Relaxed surfaces of Ga2Cu2Na2Li2Se5S3Cs4 (C2)

Miller indices refer to the conventional cell with roughly a = 12.0 Å, b = 23.9 Å, c = 7.6 Å, beta = 113.1°. A slab's termination, or an adsorbate's site, needn't be the most stable one. Unless it was free, the lattice is the bulk crystal's, which may come from another functional.

A (001) slab (16 Cs, 8 Cu, 8 Ga, 8 Li, 8 Na, 12 S and 20 Se atoms), relaxed in r2SCAN with the first 24 atoms held:
80
Lattice="12.2703 0 0 -6.1352 12.2339 0 0 0 30.6439" pbc="T T F"
S 4.767 4.769 13.038
S 1.364 7.486 13.033
S -1.386 10.901 13.042
Se -1.342 4.684 13.137
Se 4.707 10.826 13.131
Se 1.409 1.344 13.153
Se 7.552 1.344 13.151
Se 7.478 7.534 13.16
Cs 4.585 1.505 15.313
Cs 10.73 1.505 15.325
Cs 1.523 4.591 15.319
Cs 7.658 4.562 15.319
Cs 4.51 7.638 15.26
Cs -4.613 10.63 15.319
Cs 1.523 10.657 15.319
Cs -1.465 7.638 15.378
Se 1.636 1.344 17.485
Se 7.763 1.344 17.487
Se 4.387 4.684 17.501
Se 7.837 7.534 17.478
Se -1.662 10.826 17.508
S -1.722 4.769 17.601
S 1.681 7.486 17.605
S 4.431 10.901 17.596
Cs 4.393 4.395 8.631
Cs 4.276 10.711 8.629
Cs 7.942 7.516 8.703
Cs -1.453 10.626 8.727
Se -4.811 10.695 10.228
Se 1.274 4.739 10.303
Se 4.758 7.51 10.291
Se 10.934 1.325 10.369
Se 4.705 1.364 10.404
S 7.423 4.784 10.477
S 1.402 10.914 10.505
S -1.439 7.574 10.559
Na 9.185 3.058 11.535
Cu -0.08 3.09 11.61
Cu 9.202 0.001 11.716
Ga -0.022 6.178 11.71
Na 2.999 9.148 11.731
Cu 6.105 9.182 11.733
Ga -6.069 12.172 11.706
Na 2.973 3.103 11.768
Li 6.138 3.096 11.784
Li -3.046 6.104 11.77
Li 2.986 6.123 11.767
Ga 6.106 6.106 11.778
Li 0.009 9.159 11.792
Ga 0.032 12.226 11.769
Na -3.099 9.272 11.885
Cu 3.258 0.174 12.134
Cu 0.2 11.909 18.603
Na 6.052 2.97 18.845
Na -0.063 3.084 18.837
Li 6.106 6.107 18.811
Na 6.058 9.211 18.816
Cu 6.062 12.186 18.758
Ga 3.105 0.01 18.919
Cu 2.978 3.026 18.921
Li 9.184 3.13 18.913
Ga 9.161 6.049 18.902
Li -0.063 6.12 18.923
Ga 3.028 6.171 18.873
Cu -3.065 9.167 18.913
Ga 3.083 12.182 18.881
Li 3.041 9.176 18.97
Na -0.004 9.103 19.14
S 4.465 7.456 20.112
S 1.67 10.905 20.11
S 7.704 4.729 20.15
Se -4.498 10.859 20.228
Se 10.578 1.357 20.285
Se 1.678 4.716 20.279
Se -1.834 7.475 20.328
Se 4.34 1.464 20.419
Cs 4.616 4.673 21.939
Cs 7.516 7.827 21.944
Cs 7.567 1.351 21.974
Cs 1.237 1.55 22.029

A (10-1) slab (24 Cs, 12 Cu, 12 Ga, 12 Li, 12 Na, 18 S and 30 Se atoms), relaxed in r2SCAN with the first 60 atoms held:
120
Lattice="11.6589 0 0 0 24.4677 0 0 0 27.8196" pbc="T T F"
Se 2.638 1.344 11.939
Cu 0.481 12.182 11.943
Se 2.645 13.578 11.941
Cs 6.28 19.872 11.938
Cs 6.307 1.505 12.041
Se 2.701 7.534 11.976
S 10.006 7.486 12.004
Na 0.471 9.178 11.967
Cs 6.307 13.739 12.027
Na 0.492 15.287 11.996
Li 0.502 18.35 11.998
Se 9.969 1.344 12.127
Na 0.463 3.053 12.072
Li 0.453 6.116 12.07
Cs 6.334 7.638 12.13
Se 9.976 13.578 12.13
S 2.607 19.72 12.064
Se 9.912 19.768 12.092
Na 0.484 21.411 12.101
Cu 0.474 24.416 12.125
Se 4.812 16.917 13.637
S 4.772 4.769 13.731
Se 4.876 10.826 13.694
S 4.789 23.135 13.739
Li 2.905 3.109 13.91
Cs 8.734 4.591 13.91
Ga 2.905 6.086 13.91
Cu 2.905 9.195 13.91
Cs 8.734 10.657 13.91
Ga 2.905 12.204 13.91
Cu 2.905 15.221 13.91
Cs 8.734 16.796 13.91
Ga 2.905 18.391 13.91
Li 2.905 21.423 13.91
Cs 8.734 22.864 13.91
Ga 2.905 24.433 13.91
S 1.037 4.769 14.088
Se 0.933 10.826 14.125
S 1.021 23.135 14.081
Se 0.998 16.917 14.183
Se 7.499 1.344 15.693
Na 5.347 3.053 15.748
Li 5.357 6.116 15.749
Cs 11.134 7.638 15.69
Se 7.492 13.578 15.69
Se 7.556 19.768 15.728
Na 5.325 21.411 15.719
Cu 5.336 24.416 15.694
Cs 11.161 1.505 15.778
Se 3.108 7.534 15.843
S 7.462 7.486 15.816
Cs 11.162 13.739 15.793
Na 5.317 15.287 15.824
Li 5.307 18.35 15.822
S 3.202 19.72 15.755
Se 3.172 1.344 15.881
Na 5.339 9.178 15.853
Cu 5.328 12.182 15.877
Se 3.165 13.578 15.878
Cs 11.189 19.872 15.882
Na 7.079 21.425 7.994
Cs 1.587 1.188 8.093
Se 9.758 1.43 8.053
Na 7.44 2.948 8.075
Se 9.415 19.717 8.205
Se 5.066 1.558 8.342
Cs 1.391 19.814 8.311
Li 7.07 18.529 8.648
S 5.087 19.767 8.652
Cu 6.584 0.057 9.003
Se 11.574 4.721 9.862
Se 0.056 23.033 9.94
Ga 9.765 -0.002 9.962
Cu 10.207 2.635 10.037
S 11.59 10.895 9.97
S 11.572 17.01 10.026
Cu 9.925 21.285 9.998
Se 7.525 5.102 10.075
Cs 3.865 17.038 10.123
Ga 9.664 18.321 10.13
Cs 3.871 4.362 10.196
Li 9.675 9.153 10.182
Cs 3.553 10.635 10.21
Li 9.718 15.549 10.171
Cs 3.885 22.707 10.241
S 7.84 16.898 10.346
Se 7.817 23.072 10.27
S 7.87 10.72 10.397
Ga 9.641 5.794 10.513
Ga 9.713 11.84 10.611
Ga 7.755 11.84 17.208
Ga 7.827 5.794 17.307
S 9.598 10.72 17.423
S 9.629 16.898 17.473
Se 9.651 23.072 17.55
Cs 1.938 4.362 17.624
Li 7.793 9.153 17.638
Cs 2.257 10.635 17.61
Li 7.751 15.549 17.649
Cs 1.924 22.707 17.579
Se 9.943 5.102 17.745
Cs 1.945 17.038 17.696
Ga 7.805 18.321 17.689
Cu 7.261 2.635 17.783
S 5.879 10.895 17.85
S 5.896 17.01 17.794
Cu 7.543 21.285 17.821
Ga 7.704 -0.002 17.858
Se 5.753 23.033 17.88
Se 5.894 4.721 17.958
Cu 10.884 0.057 18.817
Li 10.398 18.529 19.172
S 0.723 19.767 19.167
Se 0.743 1.558 19.478
Cs 4.419 19.814 19.509
Se 8.053 19.717 19.614
Cs 4.222 1.188 19.727
Na 10.028 2.948 19.745
Se 7.71 1.43 19.767
Na 10.389 21.425 19.826

A (001) slab (16 Cs, 8 Cu, 8 Ga, 8 Li, 8 Na, 12 S and 20 Se atoms), relaxed in r2SCAN with the first 32 atoms held:
80
Lattice="12.2703 0 0 -6.1352 12.2339 0 0 0 28.5383" pbc="T T F"
Cu 3.015 12.182 11.74
Cu 0 2.988 11.814
Li 6.135 3.109 11.814
Na 9.191 3.053 11.775
Ga 6.135 6.086 11.814
Li 9.2 6.116 11.77
Ga 0 6.157 11.814
Li 0 9.189 11.814
Na 3.021 9.178 11.765
Cu 6.135 9.195 11.814
Ga 0 12.199 11.814
Ga 6.135 12.204 11.814
Na 3.079 3.053 11.853
Li 3.07 6.116 11.858
Na -3.021 9.178 11.863
Cu -3.015 12.182 11.888
S 4.767 4.769 13.097
S 1.364 7.486 13.092
S -1.386 10.901 13.101
Se 1.409 1.344 13.212
Se 7.552 1.344 13.21
Se -1.342 4.684 13.196
Se 7.478 7.534 13.219
Se 4.707 10.826 13.19
Cs 4.51 7.638 15.319
Cs 4.585 1.505 15.373
Cs 10.73 1.505 15.384
Cs 1.523 4.591 15.378
Cs 7.658 4.562 15.378
Cs -1.465 7.638 15.438
Cs -4.613 10.63 15.378
Cs 1.523 10.657 15.378
Cs 4.645 4.544 8.41
Cs 1.498 7.683 8.44
Cs 7.726 1.493 8.481
Cs 1.585 1.569 8.5
Cs -1.632 4.572 8.52
Cs 7.769 7.662 8.524
Cs -1.528 10.615 8.519
Cs 4.526 10.619 8.515
Se 4.724 1.37 10.325
Se 10.85 1.364 10.322
Se 1.358 4.688 10.341
Se 4.764 7.525 10.316
Se -4.708 10.81 10.343
S 7.506 4.762 10.442
S 1.387 10.885 10.442
S -1.367 7.493 10.455
Se 1.534 1.307 17.18
Se -1.569 10.835 17.215
S 4.487 10.853 17.247
Se 7.782 1.421 17.273
S 1.6 7.51 17.318
S -1.644 4.664 17.382
Se 4.441 4.664 17.351
Se 7.814 7.531 17.36
Ga -3.106 12.178 18.527
Ga 3.132 12.18 18.623
Cu 6.087 12.182 18.576
Cu 6.168 0.012 18.674
Ga 9.217 5.931 18.729
Li -0.022 6.081 18.705
Ga 3.031 6.272 18.685
Li 2.97 9.175 18.75
Na 0.047 2.997 18.95
Li 9.28 3.034 18.941
Na 5.951 9.209 18.861
Na 6.268 3.108 18.954
Cu 3.333 3.197 18.998
Cu -3.398 9.033 18.991
Na -0.056 9.136 18.955
Li 6.152 6.158 19.263
S 1.603 10.962 19.677
Se 4.451 1.315 19.82
S 4.306 7.564 19.912
Se -4.47 10.894 19.949
Se 1.832 4.718 20.007
S 7.936 4.703 20.015
Se -1.894 7.521 20.043
Se 10.699 1.107 20.061

A (11-1) slab (16 Cs, 8 Cu, 8 Ga, 8 Li, 8 Na, 12 S and 20 Se atoms), relaxed in r2SCAN with the first 33 atoms held:
80
Lattice="11.6589 0 0 -4.8545 12.7961 0 0 0 30.6828" pbc="T T F"
S -1.884 10.372 12.441
Li 2.403 5.287 12.702
Ga 0 11.663 12.657
S 0.297 6.616 13.04
Se 4.651 6.67 13.028
Cs 8.284 6.725 13.205
Na 2.421 8.244 13.501
Li 4.855 1.872 13.579
S 6.722 3.512 13.895
Cs -0.975 3.29 14.014
S 2.987 3.408 14.237
Cu 2.431 11.124 14.359
Ga 4.855 4.718 14.452
Se 4.595 12.459 14.766
Se 0.267 12.403 14.946
Cs -3.402 12.588 14.895
Na 7.297 1.28 15.32
Cu 4.855 7.691 15.363
Se 6.826 9.314 15.636
Cs -0.975 9.089 15.792
Se 2.883 9.187 16.047
Li 7.307 4.208 16.219
Ga 4.855 10.568 16.246
Cs 1.425 5.681 16.609
Se 5.058 5.536 16.725
S 9.412 5.498 16.685
Cu 9.709 0.657 17.13
Na 7.288 7.105 17.216
Se -0.043 2.358 17.366
Cs 3.88 2.162 17.592
Se 7.802 2.198 17.889
Ga 9.709 3.687 18.059
Cu 7.278 9.971 18.12
Se -2.578 11.941 8.479
Se 4.954 11.473 8.616
Cs 0.898 11.165 8.706
Cu 6.213 9.596 8.887
Li -2.371 6.512 9.164
Ga -4.663 12.354 9.349
Se 7.009 7.593 9.527
Cs 3.264 7.739 9.511
S -0.312 7.775 9.561
Na -2.528 9.391 9.807
Se 1.883 4.581 10.2
Cu -0.035 3.078 10.512
Cs 5.878 4.368 10.468
Se 9.666 4.45 10.606
Cu -1.985 12.032 10.817
Ga -0.03 5.916 10.866
Se 4.792 0.812 11.193
Se 0.177 0.84 11.342
Cs 8.342 0.877 11.396
Na 2.53 2.313 11.67
Li -0.066 8.768 11.783
S 1.888 10.464 12.112
Cs 5.762 10.093 12.314
Se -2.199 11.266 18.409
Cs 1.461 11.59 18.45
Se 5.136 11.334 18.509
Na 0.536 0.146 18.928
Li -2.027 6.521 19.039
Cs 3.971 8.02 19.317
S -0.148 8.127 19.347
S 7.728 8.143 19.612
Li 0.337 3.143 19.943
Ga -2.007 9.389 19.989
S 9.927 4.374 20.223
Cs 6.354 4.538 20.33
Se 2.595 4.513 20.424
Cu 1.047 9.177 20.839
Li -2.008 12.29 20.912
Cs 8.853 0.964 21.085
S 4.714 1.257 21.193
Ga 2.821 2.345 21.219
Na 0.255 6.104 21.186
S 0.961 1.175 21.402
Se 2.71 10.33 21.84
Cs 6.338 10.293 22.039
Se -1.843 10.124 22.223
Na 0.447 11.661 22.689

A (241) slab (32 Cs, 16 Cu, 16 Ga, 16 Li, 16 Na, 24 S and 40 Se atoms), relaxed in r2SCAN with the first 80 atoms held:
160
Lattice="14.4928 0 0 3.0989 23.039 0 0 0 27.6486" pbc="T T F"
Ga 14.468 0.003 11.403
Na 11.273 2.945 11.411
Ga 8.055 5.755 11.44
Na 4.797 8.671 11.395
Ga 16.013 11.523 11.4
Na 12.794 14.334 11.428
Ga 9.544 17.283 11.402
Na 6.313 20.129 11.436
Se 1.522 1.784 11.918
Se 3.069 13.308 11.923
Se 11.171 19.004 11.917
S 9.515 7.437 11.988
Cs 5.304 2.706 12.221
Cs 2.044 5.582 12.208
Cs 13.282 8.471 12.194
Cs 10.068 11.248 12.214
Cs 6.829 14.229 12.206
Se 14.527 16.326 12.214
Cs 3.597 17.115 12.206
Cs 14.809 19.994 12.181
Se 8.019 22.163 12.242
Cs 11.642 22.965 12.218
S 8.839 3.772 12.283
S 12.988 4.784 12.335
Se 5.845 6.266 12.298
Se 2.299 9.425 12.322
S 6.498 10.557 12.339
S 13.988 12.104 12.31
S 7.51 17.853 12.29
Se 3.846 20.95 12.327
Se 12.323 0.579 12.353
Se 10.362 15.233 12.404
Cu 13.821 2.623 12.972
Li 10.615 5.411 13.028
Li 7.387 8.319 12.992
Li 4.173 11.167 13.047
Cu 15.319 13.973 13.016
Cu 12.169 16.93 13.031
Li 8.895 19.786 13.048
Cu 5.621 22.7 12.984
Na 1.94 2.217 14.6
Ga 13.155 5.069 14.605
Na 9.936 7.88 14.633
Ga 6.687 10.829 14.607
Na 3.456 13.674 14.641
Ga 14.709 16.588 14.608
Na 11.514 19.53 14.616
Ga 8.297 22.34 14.645
Se 14.704 6.854 15.128
Se 8.314 12.55 15.122
Se 16.256 18.369 15.123
S 6.657 0.982 15.193
Cs 10.424 2.017 15.4
Cs 7.211 4.793 15.419
Cs 3.971 7.774 15.411
Se 11.669 9.871 15.419
Cs 15.232 10.661 15.411
Cs 11.952 13.54 15.386
Se 5.161 15.709 15.447
Cs 8.784 16.511 15.423
Cs 5.546 19.291 15.426
Cs 16.778 22.167 15.414
Se 13.934 2.971 15.527
S 3.641 4.103 15.544
S 11.13 5.649 15.515
S 4.653 11.398 15.495
Se 15.481 14.496 15.532
S 9.08 20.357 15.488
S 13.23 21.369 15.54
Se 6.086 22.851 15.503
Se 7.504 8.778 15.61
Se 12.564 17.163 15.558
Li 4.53 1.864 16.197
Cu 12.462 7.519 16.221
Cu 9.311 10.476 16.236
Cu 2.763 16.246 16.189
Cu 14.062 19.208 16.177
Li 10.856 21.996 16.233
Li 1.316 4.712 16.252
Li 6.037 13.331 16.254
Na 6.268 3.635 7.829
Na 7.801 15.361 7.801
Na 15.787 20.959 7.784
Na 14.298 9.527 7.955
Se 4.232 8.553 8.524
Ga 9.413 0.76 8.638
Se 10.997 2.455 8.61
Ga 2.847 6.696 8.601
Ga 10.956 12.248 8.622
Ga 4.492 18.191 8.618
Se 6.151 19.789 8.554
Se 15.045 6.938 8.778
Se 8.705 12.793 8.767
S 12.385 13.914 8.774
Se 5.187 15.974 8.849
Se 3.744 4.536 8.893
S 11.745 10.229 8.935
Se 13.286 21.633 8.918
S 7.31 1.317 8.972
Se 7.853 5.608 8.997
S 16.868 18.722 8.957
Se 17.377 22.837 8.988
S 15.847 11.405 9.085
Cs 4.873 12.099 9.125
S 9.426 17.059 9.114
Cs 9.693 20.666 9.115
Cs 3.311 0.371 9.213
Cs 14.527 3.378 9.156
Cs 11.395 6.309 9.242
Cs 8.054 9.166 9.226
Cs 16.074 14.944 9.166
Cs 12.869 17.624 9.208
Li 8.636 3.311 9.84
Li 13.561 11.877 9.837
Li 10.214 14.857 9.78
Li 7.167 17.645 9.806
Cu 11.938 0.38 9.873
Cu 2.433 9.499 9.853
Cu 5.557 5.693 9.975
Cu 3.34 20.541 9.985
Na 16.704 18.808 17.827
Na 6.977 1.336 17.918
Ga 3.793 4.336 17.869
Na 15.056 7.148 17.901
Ga 11.697 10.158 17.913
Ga 5.451 15.879 17.901
Ga 13.408 21.664 17.853
Na 8.768 13.022 17.981
Se 11.887 0.398 18.424
Se 5.398 6.082 18.44
S 6.895 17.59 18.412
Se 8.788 3.369 18.527
Se 13.314 11.91 18.473
S 10.359 15.148 18.547
S 3.928 20.726 18.513
S 1.725 4.873 18.638
Se 2.266 9.246 18.583
Cs 5.876 10.054 18.639
S 6.251 13.891 18.619
Cs 10.685 18.653 18.645
Cs 7.337 21.395 18.642
S 11.346 22.185 18.635
Cu 9.591 1.144 18.743
Cs 1.089 1.288 18.744
Cs 12.258 4.18 18.653
Cs 9.051 6.942 18.668
Se 12.576 8.04 18.664
Se 9.486 10.471 18.694
Cs 2.653 12.792 18.742
Cs 14.014 15.914 18.672
Se 3.219 16.372 18.652
Se 14.184 19.547 18.684
Se 4.566 2.255 18.782
Cu 6.508 3.962 18.779
Cu 14.462 9.696 18.834
Cu 11.62 13.438 18.805
Li 4.772 18.565 19.104
Li 3.089 6.884 19.249
Li 8.05 15.572 19.156
Li 16.194 21.283 19.165
